Relaxed point defects in Sr3Si2 (P43212)

Each is one defect in a periodic cell, named by the atoms that it adds and removes. Nearby atoms may have rearranged, and its site needn't be the most stable one. Unless it was free, the lattice is the bulk crystal's, which may come from another functional.

One interstitial Sr atom (Si32Sr49, charge +2), loosely relaxed in r2SCAN:
81
Lattice="12.0906 0 0 0 12.0906 0 0 0 16.1146" pbc="T T T"
Sr 1.027 1.021 0.036
Sr 7.035 1.05 0.024
Sr 5.509 5.376 0.132
Si 4.003 2.602 0.735
Si 9.92 2.619 0.745
Si 4.03 8.513 0.742
Si 10.095 8.727 0.735
Sr 9.855 5.63 1.788
Sr 3.953 11.567 1.783
Sr 9.971 11.685 1.814
Sr 3.414 5.52 2.211
Sr 0.64 3.49 2.27
Sr 0.885 9.572 2.265
Sr 6.981 3.423 2.41
Sr 6.942 9.606 2.353
Si 6.833 6.501 3.202
Si 0.872 0.487 3.318
Si 0.737 6.545 3.35
Si 6.912 0.474 3.359
Sr 3.934 1.982 4.051
Sr 9.999 1.981 4.134
Sr 10.033 8.106 4.067
Sr 4.047 8.157 4.076
Si 5.463 5.124 4.76
Si 11.486 5.102 4.791
Si 5.515 11.132 4.791
Si 11.569 11.157 4.78
Sr 8.476 5.134 5.831
Sr 2.418 5.143 5.91
Sr 2.474 11.181 5.86
Sr 8.521 11.161 5.869
Sr 0.449 2.098 6.283
Sr 6.466 2.07 6.294
Sr 0.439 8.146 6.288
Sr 6.484 8.126 6.304
Si 3.443 2.072 7.339
Si 9.485 2.075 7.344
Si 3.444 8.124 7.346
Si 9.483 8.127 7.338
Sr 4.987 5.036 8.057
Sr 10.995 5.029 8.059
Sr 4.987 11.036 8.078
Sr 11.038 11.08 8.08
Si 2.041 3.475 8.795
Si 8.086 3.484 8.784
Si 2.038 9.517 8.797
Si 8.085 9.526 8.806
Sr 2.051 6.508 9.846
Sr 8.085 6.529 9.831
Sr 2.071 0.473 9.865
Sr 8.111 0.482 9.855
Sr 5.105 2.483 10.216
Sr 11.154 2.507 10.281
Sr 5.091 8.534 10.301
Sr 11.13 8.554 10.284
Si 5.109 5.532 11.344
Si 5.058 11.555 11.344
Si 11.128 5.544 11.353
Si 11.119 11.606 11.373
Sr 8.142 4.071 12.044
Sr 1.951 10.02 12.035
Sr 1.943 3.988 12.071
Sr 8.068 10.076 12.079
Si 6.494 0.827 12.778
Si 0.45 0.914 12.83
Si 0.468 6.946 12.796
Si 6.489 6.874 12.908
Sr 9.604 6.937 13.792
Sr 3.462 6.969 13.811
Sr 3.438 0.751 13.862
Sr 9.53 0.955 13.872
Sr 5.483 3.55 13.889
Sr 5.534 10.004 14.302
Sr 11.627 10.028 14.327
Sr 11.573 3.946 14.374
Si 2.611 4.019 15.415
Si 8.486 4.05 15.384
Si 2.568 9.958 15.401
Si 8.673 10.209 15.377
Sr 7.383 7.574 16.018
Sr 0.982 7.091 16.094

One interstitial Si atom (Si33Sr48, charge +2), loosely relaxed in r2SCAN:
81
Lattice="12.0906 0 0 0 12.0906 0 0 0 16.1146" pbc="T T T"
Sr 7.063 6.937 0.004
Sr 0.973 7.19 0.067
Sr 1.084 0.71 0.218
Si 3.834 2.438 0.621
Si 9.934 2.583 0.746
Si 3.997 8.476 0.731
Si 10.037 8.575 0.698
Sr 3.875 5.461 1.818
Sr 4.074 11.5 1.774
Sr 9.953 11.591 1.801
Sr 9.906 5.56 1.855
Sr 6.89 3.446 2.216
Sr 0.774 3.452 2.174
Sr 7.006 9.475 2.226
Sr 0.948 9.539 2.343
Si 6.957 0.429 3.262
Si 0.909 6.464 3.27
Si 6.959 6.458 3.289
Si 0.893 0.46 3.355
Sr 3.953 1.948 4.01
Sr 4.064 8.004 4.026
Sr 10.093 8.051 4.049
Sr 10.043 1.998 4.062
Si 5.543 5.042 4.721
Si 11.601 5.086 4.749
Si 5.563 11.107 4.722
Si 11.594 11.126 4.775
Sr 2.526 5.097 5.795
Sr 8.559 5.114 5.811
Sr 2.53 11.153 5.826
Sr 8.557 11.174 5.808
Sr 6.52 2.099 6.231
Sr 0.473 2.114 6.281
Sr 0.503 8.133 6.251
Sr 6.549 8.117 6.25
Si 3.492 2.086 7.312
Si 9.532 2.115 7.343
Si 3.518 8.121 7.28
Si 9.55 8.156 7.309
Sr 5.045 5.029 8.04
Sr 5.085 11.065 8.019
Sr 11.076 11.121 8.013
Sr 11.043 5.022 8.059
Si 2.135 9.551 8.728
Si 2.095 3.486 8.789
Si 8.121 3.538 8.772
Si 8.15 9.577 8.759
Sr 2.088 6.593 9.714
Sr 2.23 0.427 9.787
Sr 8.156 0.572 9.827
Sr 8.16 6.562 9.835
Sr 5.22 8.569 10.25
Sr 11.158 8.624 10.223
Sr 5.132 2.54 10.289
Sr 11.284 2.586 10.436
Si 5.182 11.616 11.318
Si 11.03 11.653 11.336
Si 5.064 5.589 11.36
Si 11.088 5.679 11.353
Sr 2.038 4.315 11.944
Sr 2.248 9.785 12.018
Sr 8.038 4.067 12.094
Sr 8.075 10.225 12.073
Si 0.749 0.288 12.643
Si 6.545 0.961 12.811
Si 6.457 6.982 12.818
Si 0.443 7.111 12.763
Si 0.709 2.296 13.746
Sr 3.531 0.712 13.818
Sr 9.434 7.195 13.756
Sr 9.758 1.086 13.905
Sr 3.491 6.901 13.915
Sr 5.491 3.82 14.279
Sr 5.607 9.899 14.323
Sr 11.667 9.883 14.3
Sr 11.347 4.624 14.552
Si 2.334 3.61 15.188
Si 8.458 3.936 15.437
Si 2.608 9.91 15.402
Si 8.641 10.013 15.373
Sr 7.102 0.931 16.046

One interstitial Si atom (Si33Sr48, charge -2), loosely relaxed in r2SCAN:
81
Lattice="12.0906 0 0 0 12.0906 0 0 0 16.1146" pbc="T T T"
Sr 0.917 0.954 0.006
Sr 7.071 7.068 0.022
Sr 6.993 1.074 0.106
Si 9.975 2.518 0.752
Si 3.949 2.606 0.794
Si 3.981 8.616 0.751
Si 9.991 8.552 0.759
Sr 10.016 5.521 1.765
Sr 3.902 11.609 1.832
Sr 9.962 11.556 1.788
Sr 3.961 5.591 1.853
Sr 0.932 3.499 2.23
Sr 0.898 9.504 2.214
Sr 6.99 3.552 2.293
Sr 6.946 9.563 2.254
Si 0.897 0.432 3.273
Si 6.969 0.476 3.326
Si 0.919 6.506 3.294
Si 7.003 6.536 3.33
Sr 4.083 2.042 4.041
Sr 10.05 1.966 4.013
Sr 10.065 8.012 4.011
Sr 4.058 8.099 4.029
Si 11.612 5.082 4.74
Si 11.576 11.126 4.743
Si 5.61 5.111 4.788
Si 5.551 11.151 4.771
Sr 2.58 5.21 5.794
Sr 8.537 11.123 5.798
Sr 2.506 11.163 5.772
Sr 8.609 5.113 5.857
Sr 0.478 2.158 6.173
Sr 0.454 8.141 6.25
Sr 6.564 2.078 6.314
Sr 6.513 8.084 6.291
Si 3.493 2.165 7.243
Si 9.518 8.107 7.317
Si 3.486 8.174 7.276
Si 9.57 2.037 7.351
Sr 11.134 4.946 8.087
Sr 5.037 11.046 8.076
Sr 10.924 11.055 8.064
Sr 5.099 4.912 8.155
Si 2.072 3.646 8.608
Si 2.05 9.561 8.707
Si 8.186 3.473 8.79
Si 8.076 9.495 8.77
Sr 1.817 0.524 9.338
Sr 2.12 6.61 9.723
Sr 8.067 0.49 9.919
Sr 8.194 6.507 9.875
Sr 5.138 8.555 10.307
Sr 11.221 8.558 10.286
Sr 11.297 2.49 10.472
Sr 4.621 2.353 10.574
Si 5.151 5.587 11.356
Si 11.184 5.591 11.355
Si 5.261 11.456 11.401
Si 10.913 11.484 11.379
Si 1.772 1.718 12.02
Sr 7.967 3.901 12.044
Sr 2.089 10.458 12.004
Sr 2.189 4.524 12.143
Sr 8.095 9.923 12.076
Si 6.487 0.913 12.84
Si 6.555 6.953 12.839
Si 0.448 7.057 12.832
Si 0.08 0.609 13.105
Sr 9.57 6.805 13.89
Sr 3.539 7.196 13.868
Sr 9.366 0.796 14.009
Sr 3.631 0.904 14.099
Sr 11.684 3.696 14.173
Sr 11.583 9.822 14.302
Sr 5.514 4.016 14.352
Sr 5.604 10.027 14.358
Si 8.603 3.934 15.388
Si 8.573 9.949 15.433
Si 2.537 10.014 15.416
Si 2.529 4.074 15.522
Sr 1.042 6.964 16.101

One interstitial Si atom (Si33Sr48, charge +1, atomic moments summing to 0.3 μB), loosely relaxed in r2SCAN:
81
Lattice="12.0906 0 0 0 12.0906 0 0 0 16.1146" pbc="T T T"
Sr 7.061 6.94 0.004
Sr 1.034 0.749 0.138
Sr 0.978 7.185 0.067
Si 3.82 2.451 0.629
Si 3.992 8.479 0.734
Si 10.024 8.564 0.71
Si 9.914 2.582 0.78
Sr 3.871 5.463 1.81
Sr 4.039 11.515 1.766
Sr 9.953 11.586 1.804
Sr 9.908 5.554 1.86
Sr 6.889 3.438 2.219
Sr 0.79 3.452 2.173
Sr 6.996 9.479 2.223
Sr 0.947 9.552 2.325
Si 6.946 0.425 3.261
Si 0.903 0.457 3.341
Si 0.917 6.47 3.274
Si 6.96 6.457 3.289
Sr 3.95 1.938 4.011
Sr 4.065 8.002 4.02
Sr 10.096 8.056 4.046
Sr 10.043 1.998 4.052
Si 5.545 5.047 4.729
Si 11.606 5.085 4.749
Si 5.556 11.102 4.722
Si 11.598 11.128 4.774
Sr 2.523 5.092 5.805
Sr 8.568 5.115 5.811
Sr 2.531 11.148 5.822
Sr 8.55 11.177 5.808
Sr 6.519 2.1 6.228
Sr 6.55 8.123 6.243
Sr 0.471 2.105 6.28
Sr 0.5 8.114 6.258
Si 3.491 2.078 7.318
Si 9.526 2.115 7.328
Si 3.517 8.116 7.28
Si 9.549 8.151 7.305
Sr 5.041 5.027 8.047
Sr 5.089 11.069 8.019
Sr 11.069 11.122 8.013
Sr 11.046 5.003 8.073
Si 2.134 9.549 8.724
Si 2.095 3.48 8.795
Si 8.118 3.536 8.77
Si 8.147 9.572 8.755
Sr 2.085 6.594 9.721
Sr 2.189 0.415 9.813
Sr 8.185 0.569 9.831
Sr 8.156 6.566 9.842
Sr 11.161 8.629 10.224
Sr 5.134 2.535 10.288
Sr 5.221 8.579 10.251
Sr 11.33 2.575 10.483
Si 5.08 5.6 11.341
Si 11.078 5.688 11.347
Si 5.197 11.61 11.314
Si 11.046 11.638 11.325
Sr 2.066 4.337 11.955
Sr 2.239 9.79 12.031
Sr 8.045 4.061 12.099
Sr 8.085 10.224 12.077
Si 0.757 0.264 12.686
Si 6.554 0.968 12.806
Si 6.459 6.984 12.818
Si 0.439 7.106 12.764
Si 0.687 2.339 13.69
Sr 3.536 0.728 13.813
Sr 9.432 7.18 13.76
Sr 9.792 1.064 13.916
Sr 3.493 6.894 13.917
Sr 5.491 3.827 14.272
Sr 5.611 9.898 14.325
Sr 11.647 9.87 14.292
Sr 11.349 4.614 14.575
Si 2.36 3.647 15.153
Si 8.451 3.936 15.444
Si 2.61 9.909 15.395
Si 8.633 10.006 15.383
Sr 7.103 0.941 16.043

One interstitial Si atom (Si33Sr48, charge -1, atomic moments summing to 0.3 μB), relaxed in r2SCAN:
81
Lattice="12.0906 0 0 0 12.0906 0 0 0 16.1146" pbc="T T T"
Sr 1.043 6.991 0.004
Sr 7.068 7.066 0.027
Sr 0.926 0.983 0.051
Sr 7.021 1.072 0.098
Si 3.975 8.627 0.749
Si 9.962 2.527 0.756
Si 3.94 2.606 0.812
Si 10.006 8.562 0.752
Sr 10.001 5.534 1.779
Sr 3.947 5.589 1.842
Sr 3.902 11.619 1.84
Sr 9.965 11.558 1.791
Sr 0.896 9.521 2.221
Sr 0.926 3.509 2.263
Sr 6.965 3.549 2.286
Sr 6.951 9.562 2.254
Si 0.886 0.44 3.284
Si 6.964 0.476 3.323
Si 0.917 6.517 3.3
Si 6.997 6.535 3.328
Sr 10.029 1.961 4.014
Sr 4.074 2.052 4.049
Sr 10.066 8.018 4.019
Sr 4.058 8.092 4.029
Si 11.609 5.098 4.747
Si 5.603 5.115 4.788
Si 11.573 11.133 4.757
Si 5.544 11.156 4.767
Sr 2.513 11.14 5.747
Sr 2.575 5.212 5.805
Sr 8.518 11.116 5.786
Sr 8.606 5.112 5.854
Sr 0.464 2.179 6.146
Sr 6.563 2.07 6.32
Sr 0.463 8.14 6.262
Sr 6.515 8.076 6.293
Si 3.476 2.169 7.241
Si 3.497 8.133 7.282
Si 9.518 8.1 7.33
Si 9.574 2.031 7.359
Sr 10.868 11.031 8.036
Sr 11.126 4.973 8.085
Sr 5.043 11.032 8.074
Sr 5.095 4.912 8.153
Si 2.057 3.626 8.626
Si 2.091 9.522 8.715
Si 8.19 3.47 8.796
Si 8.077 9.492 8.783
Sr 1.706 0.47 9.172
Sr 2.125 6.572 9.764
Sr 8.086 0.496 9.934
Sr 8.191 6.499 9.877
Sr 5.15 8.547 10.313
Sr 11.237 8.56 10.3
Sr 11.311 2.511 10.418
Sr 4.651 2.336 10.533
Si 5.102 5.579 11.376
Si 11.186 5.581 11.375
Si 5.272 11.464 11.428
Si 10.951 11.516 11.395
Si 1.957 1.541 11.863
Sr 2.119 10.432 11.932
Sr 7.96 3.906 12.05
Sr 8.099 9.936 12.091
Sr 2.153 4.42 12.205
Si 6.546 6.942 12.837
Si 6.5 0.901 12.863
Si 0.447 7.037 12.853
Si 0.151 0.749 13.022
Sr 9.555 6.851 13.897
Sr 3.525 7.201 13.859
Sr 9.411 0.805 13.977
Sr 3.64 0.932 14.15
Sr 11.593 3.806 14.278
Sr 11.616 9.861 14.303
Sr 5.499 4.023 14.354
Sr 5.608 10.015 14.36
Si 8.575 3.95 15.401
Si 2.545 10.039 15.415
Si 8.595 9.962 15.423
Si 2.502 4.026 15.51

Sr in place of one Si atom (Si31Sr49, charge +2, atomic moments summing to 0.5 μB), loosely relaxed in r2SCAN:
80
Lattice="12.0906 0 0 0 12.0906 0 0 0 16.1146" pbc="T T T"
Sr 7.052 7.013 0.025
Sr 7.076 0.994 0.08
Sr 1.016 7.149 0.058
Sr 1.137 0.924 0.332
Si 3.969 2.541 0.734
Si 10.005 2.541 0.723
Si 3.971 8.581 0.72
Si 10.001 8.566 0.733
Sr 3.902 5.533 1.775
Sr 9.941 5.544 1.829
Sr 4.044 11.547 1.834
Sr 10.006 11.574 1.774
Sr 6.915 3.504 2.249
Sr 0.856 3.542 2.265
Sr 6.991 9.519 2.25
Sr 0.933 9.563 2.313
Si 6.972 0.456 3.304
Si 0.906 6.521 3.291
Si 6.942 6.491 3.291
Si 0.929 0.479 3.383
Sr 3.998 2.007 4.039
Sr 10.041 1.969 4.03
Sr 4.035 8.033 4.019
Sr 10.063 8.033 4.039
Si 5.533 5.086 4.744
Si 11.599 5.118 4.754
Si 5.571 11.139 4.756
Si 11.615 11.148 4.797
Sr 2.517 5.143 5.821
Sr 8.541 5.083 5.786
Sr 8.563 11.145 5.812
Sr 2.549 11.172 5.837
Sr 6.534 8.088 6.248
Sr 0.484 8.176 6.244
Sr 0.464 2.115 6.261
Sr 6.501 2.068 6.278
Si 3.468 2.106 7.334
Si 9.504 2.076 7.301
Si 3.489 8.09 7.287
Si 9.538 8.12 7.328
Sr 11.035 5.122 7.979
Sr 5.117 11.002 8.028
Sr 5.038 4.959 8.073
Sr 11.044 11.079 8.053
Si 2.138 9.515 8.75
Si 2.036 3.475 8.812
Si 8.127 3.501 8.769
Si 8.091 9.501 8.756
Sr 2.227 0.398 9.672
Sr 2.041 6.55 9.733
Sr 8.122 0.493 9.847
Sr 8.113 6.506 9.843
Sr 11.085 2.615 10.075
Sr 5.149 8.535 10.257
Sr 11.126 8.579 10.267
Sr 5.01 2.473 10.413
Si 11.124 11.631 11.342
Si 5.114 5.584 11.364
Si 11.179 5.55 11.405
Si 5.125 11.529 11.373
Sr 2.075 9.897 12.011
Sr 8.055 10.044 12.035
Sr 8.103 3.994 12.093
Sr 2.214 4.347 12.068
Si 6.575 0.86 12.778
Si 0.456 7.044 12.809
Si 6.515 6.961 12.822
Sr 0.754 1.379 12.889
Sr 9.481 7.019 13.842
Sr 9.457 0.854 13.926
Sr 3.53 6.997 13.929
Sr 3.805 0.85 14.031
Sr 5.561 3.936 14.305
Sr 5.596 9.923 14.341
Sr 11.58 9.922 14.373
Sr 11.521 4.298 14.527
Si 2.49 3.788 15.304
Si 8.559 3.937 15.415
Si 2.512 10.032 15.405
Si 8.579 9.971 15.406

Sr in place of one Si atom (Si31Sr49, charge +4), relaxed in r2SCAN:
80
Lattice="12.0906 0 0 0 12.0906 0 0 0 16.1146" pbc="T T T"
Sr 7.067 7.022 0.043
Sr 7.113 0.979 0.116
Sr 0.997 7.178 0.06
Sr 1.124 0.937 0.373
Si 3.987 2.535 0.748
Si 10.068 2.517 0.664
Si 3.935 8.632 0.709
Si 10 8.565 0.725
Sr 3.895 5.548 1.761
Sr 9.944 5.543 1.809
Sr 10.01 11.562 1.771
Sr 4.053 11.568 1.878
Sr 6.9 3.511 2.253
Sr 0.874 3.553 2.283
Sr 6.982 9.535 2.253
Sr 0.922 9.576 2.315
Si 6.971 0.47 3.313
Si 0.904 6.528 3.284
Si 6.924 6.5 3.279
Si 0.931 0.496 3.4
Sr 10.043 1.968 4.025
Sr 4.017 8.038 4.016
Sr 10.054 8.04 4.028
Sr 3.998 2.028 4.06
Si 5.524 5.103 4.735
Si 11.593 5.129 4.751
Si 5.577 11.149 4.764
Si 11.613 11.148 4.785
Sr 2.522 5.149 5.806
Sr 8.532 5.092 5.786
Sr 8.566 11.147 5.812
Sr 2.553 11.164 5.819
Sr 6.528 8.1 6.236
Sr 0.474 8.172 6.237
Sr 0.465 2.123 6.263
Sr 6.519 2.072 6.269
Si 3.48 2.094 7.346
Si 9.524 2.082 7.314
Si 3.489 8.081 7.291
Si 9.529 8.136 7.343
Sr 11.026 5.114 7.981
Sr 5.108 11.009 8.012
Sr 11.052 11.083 8.038
Sr 5.046 4.973 8.051
Si 2.14 9.499 8.742
Si 2.062 3.45 8.827
Si 8.132 3.5 8.769
Si 8.094 9.518 8.768
Sr 2.176 0.373 9.631
Sr 2.035 6.534 9.717
Sr 8.122 0.503 9.836
Sr 8.11 6.512 9.846
Sr 11.109 2.613 10.102
Sr 5.13 8.529 10.245
Sr 11.111 8.571 10.274
Sr 5.044 2.507 10.366
Si 11.179 5.539 11.412
Si 5.117 5.569 11.378
Si 5.025 11.583 11.409
Si 11.116 11.623 11.373
Sr 2.076 9.852 11.99
Sr 8.028 10.04 12.04
Sr 8.099 4.01 12.082
Sr 2.194 4.383 12.082
Si 6.556 0.87 12.767
Si 0.453 7.037 12.803
Si 6.505 6.975 12.817
Sr 0.842 1.229 12.942
Sr 9.472 6.993 13.844
Sr 9.414 0.856 13.886
Sr 3.529 6.98 13.939
Sr 3.881 0.849 14.134
Sr 5.602 3.942 14.328
Sr 5.589 9.892 14.339
Sr 11.534 9.875 14.347
Sr 11.547 4.293 14.525
Si 2.528 3.728 15.257
Si 8.582 3.919 15.414
Si 8.57 9.972 15.402
Si 2.486 10.085 15.36

Sr in place of one Si atom (Si31Sr49, charge +3, atomic moments summing to 0.3 μB), loosely relaxed in r2SCAN:
80
Lattice="12.0906 0 0 0 12.0906 0 0 0 16.1146" pbc="T T T"
Sr 7.068 7.021 0.041
Sr 7.108 0.985 0.107
Sr 0.986 7.168 0.054
Sr 1.129 0.922 0.359
Si 3.991 2.53 0.744
Si 10.032 2.536 0.715
Si 3.949 8.601 0.708
Si 10 8.571 0.733
Sr 3.903 5.533 1.769
Sr 9.949 5.548 1.811
Sr 10.008 11.576 1.771
Sr 4.042 11.555 1.872
Sr 0.863 3.541 2.273
Sr 6.925 3.503 2.26
Sr 6.985 9.526 2.256
Sr 0.924 9.58 2.308
Si 6.968 0.46 3.312
Si 0.905 6.526 3.283
Si 6.934 6.496 3.283
Si 0.934 0.493 3.398
Sr 3.998 2.023 4.049
Sr 10.048 1.973 4.032
Sr 4.023 8.033 4.018
Sr 10.059 8.038 4.033
Si 5.532 5.094 4.738
Si 11.595 5.128 4.75
Si 5.572 11.141 4.762
Si 11.614 11.151 4.791
Sr 2.521 5.146 5.801
Sr 8.535 5.09 5.787
Sr 8.562 11.147 5.813
Sr 2.55 11.168 5.829
Sr 6.526 8.093 6.24
Sr 0.477 8.182 6.241
Sr 0.47 2.12 6.265
Sr 6.517 2.073 6.268
Si 3.484 2.102 7.342
Si 9.517 2.081 7.31
Si 3.488 8.083 7.289
Si 9.526 8.128 7.332
Sr 11.021 5.119 7.985
Sr 5.108 11.008 8.021
Sr 11.033 11.079 8.048
Sr 5.043 4.981 8.055
Si 2.145 9.513 8.739
Si 2.06 3.47 8.82
Si 8.126 3.499 8.771
Si 8.071 9.508 8.752
Sr 2.19 0.378 9.629
Sr 2.039 6.559 9.737
Sr 8.111 6.512 9.841
Sr 8.147 0.496 9.852
Sr 11.092 2.619 10.109
Sr 5.123 8.532 10.255
Sr 11.117 8.581 10.263
Sr 5.058 2.513 10.371
Si 5.121 5.569 11.377
Si 11.177 5.563 11.39
Si 5.051 11.579 11.391
Si 11.099 11.609 11.352
Sr 2.099 9.842 11.988
Sr 8.048 10.054 12.035
Sr 8.117 3.996 12.085
Sr 2.19 4.372 12.078
Si 6.558 0.872 12.776
Si 0.454 7.047 12.804
Si 6.513 6.971 12.82
Sr 0.781 1.232 12.935
Sr 9.427 0.87 13.91
Sr 3.523 6.99 13.92
Sr 9.486 6.995 13.852
Sr 3.84 0.851 14.09
Sr 5.592 3.937 14.318
Sr 5.592 9.896 14.328
Sr 11.549 9.872 14.358
Sr 11.53 4.278 14.516
Si 2.52 3.737 15.268
Si 8.573 3.926 15.417
Si 8.57 9.977 15.409
Si 2.511 10.082 15.387

Sr in place of one Si atom (Si31Sr49, charge +1, atomic moments summing to 0.2 μB), relaxed in r2SCAN:
80
Lattice="12.0906 0 0 0 12.0906 0 0 0 16.1146" pbc="T T T"
Sr 7.055 7.017 0.021
Sr 1.002 7.125 0.04
Sr 7.075 1.003 0.069
Sr 1.131 0.924 0.327
Si 3.977 2.537 0.739
Si 9.984 2.559 0.75
Si 3.975 8.565 0.719
Si 10.002 8.572 0.74
Sr 3.902 5.522 1.775
Sr 9.946 5.552 1.823
Sr 4.047 11.542 1.822
Sr 10.007 11.58 1.772
Sr 6.917 3.506 2.248
Sr 6.997 9.524 2.246
Sr 0.856 3.543 2.252
Sr 0.933 9.555 2.308
Si 6.976 0.454 3.306
Si 0.907 6.519 3.292
Si 6.95 6.493 3.295
Si 0.932 0.477 3.383
Sr 4.003 2.003 4.029
Sr 10.043 1.969 4.035
Sr 4.039 8.03 4.014
Sr 10.067 8.035 4.037
Si 5.538 5.084 4.747
Si 11.599 5.118 4.756
Si 5.57 11.132 4.753
Si 11.619 11.148 4.8
Sr 2.517 5.143 5.819
Sr 8.544 5.088 5.797
Sr 8.563 11.146 5.811
Sr 2.551 11.177 5.841
Sr 6.53 8.08 6.243
Sr 0.484 8.177 6.243
Sr 0.463 2.118 6.269
Sr 6.5 2.067 6.282
Si 3.47 2.111 7.327
Si 9.505 2.076 7.307
Si 3.49 8.094 7.283
Si 9.53 8.125 7.316
Sr 11.033 5.116 7.998
Sr 5.116 11.003 8.033
Sr 5.033 4.969 8.079
Sr 11.029 11.088 8.061
Si 2.139 9.522 8.745
Si 8.07 9.498 8.743
Si 2.039 3.491 8.801
Si 8.122 3.496 8.775
Sr 2.225 0.412 9.669
Sr 2.038 6.558 9.735
Sr 8.134 0.484 9.851
Sr 8.123 6.511 9.851
Sr 11.092 2.623 10.135
Sr 5.144 8.534 10.262
Sr 11.124 8.589 10.252
Sr 5.022 2.482 10.415
Si 11.095 11.594 11.31
Si 5.114 5.581 11.364
Si 11.157 5.607 11.361
Si 5.133 11.534 11.372
Sr 2.068 9.889 12.008
Sr 8.078 10.056 12.043
Sr 8.122 3.993 12.107
Sr 2.172 4.331 12.064
Si 6.581 0.865 12.784
Si 6.517 6.962 12.823
Si 0.46 7.055 12.8
Sr 0.734 1.265 12.919
Sr 9.5 7.02 13.843
Sr 9.498 0.88 13.932
Sr 3.525 6.99 13.922
Sr 3.813 0.857 14.036
Sr 5.56 3.938 14.304
Sr 5.599 9.925 14.34
Sr 11.575 9.915 14.371
Sr 11.517 4.261 14.471
Si 2.491 3.798 15.318
Si 8.547 3.958 15.429
Si 2.516 10.035 15.42
Si 8.577 9.976 15.413

Sr in place of one Si atom (Si31Sr49, charge -1, atomic moments summing to 0.3 μB), relaxed in r2SCAN:
80
Lattice="12.0906 0 0 0 12.0906 0 0 0 16.1146" pbc="T T T"
Sr 7.055 7.002 0.029
Sr 1.014 7.111 0.023
Sr 7.055 1.016 0.054
Sr 1.12 0.891 0.283
Si 3.952 2.516 0.731
Si 10.013 8.57 0.743
Si 9.942 2.581 0.778
Si 3.993 8.538 0.752
Sr 10.01 11.587 1.746
Sr 3.897 5.502 1.793
Sr 9.941 5.56 1.84
Sr 4.045 11.533 1.813
Sr 0.85 3.522 2.239
Sr 7.007 9.517 2.248
Sr 6.924 3.504 2.258
Sr 0.944 9.534 2.309
Si 6.97 0.451 3.295
Si 0.912 6.502 3.293
Si 6.97 6.488 3.311
Si 0.929 0.468 3.365
Sr 3.998 2.002 4.027
Sr 10.033 1.968 4.029
Sr 4.053 8.019 4.028
Sr 10.093 8.045 4.056
Si 11.598 5.095 4.743
Si 5.564 11.128 4.747
Si 5.548 5.076 4.757
Si 11.61 11.149 4.791
Sr 8.56 5.085 5.82
Sr 8.557 11.131 5.794
Sr 2.54 11.156 5.843
Sr 2.503 5.162 5.86
Sr 6.523 8.08 6.249
Sr 0.463 2.123 6.261
Sr 6.503 2.077 6.273
Sr 0.51 8.15 6.294
Si 3.471 2.104 7.325
Si 9.499 2.079 7.297
Si 3.53 8.139 7.283
Si 9.505 8.139 7.292
Sr 11.086 5.144 8.008
Sr 5.121 11.03 8.043
Sr 5.045 4.969 8.095
Sr 11.006 11.095 8.055
Si 8.054 9.499 8.736
Si 2.179 9.563 8.742
Si 2.048 3.484 8.802
Si 8.111 3.498 8.77
Sr 2.193 0.415 9.703
Sr 2.032 6.59 9.705
Sr 8.139 0.494 9.861
Sr 8.14 6.514 9.865
Sr 11.072 2.63 10.138
Sr 11.163 8.573 10.203
Sr 5.151 8.529 10.262
Sr 4.999 2.483 10.434
Si 11.068 11.579 11.262
Si 5.132 5.568 11.364
Si 11.132 5.622 11.374
Si 5.167 11.528 11.365
Sr 2.166 4.347 12.046
Sr 2.092 9.925 12.028
Sr 8.116 10.062 12.033
Sr 8.145 3.969 12.131
Si 6.586 0.858 12.795
Si 6.524 6.952 12.828
Si 0.451 7.052 12.813
Sr 0.646 1.295 12.904
Sr 9.497 7.046 13.847
Sr 9.498 0.89 13.944
Sr 3.532 7.009 13.914
Sr 3.777 0.831 14.005
Sr 5.526 3.926 14.292
Sr 5.626 9.92 14.342
Sr 11.604 9.932 14.343
Sr 11.471 4.27 14.467
Si 2.457 3.809 15.331
Si 2.579 10.004 15.412
Si 8.587 9.967 15.413
Si 8.505 3.979 15.454
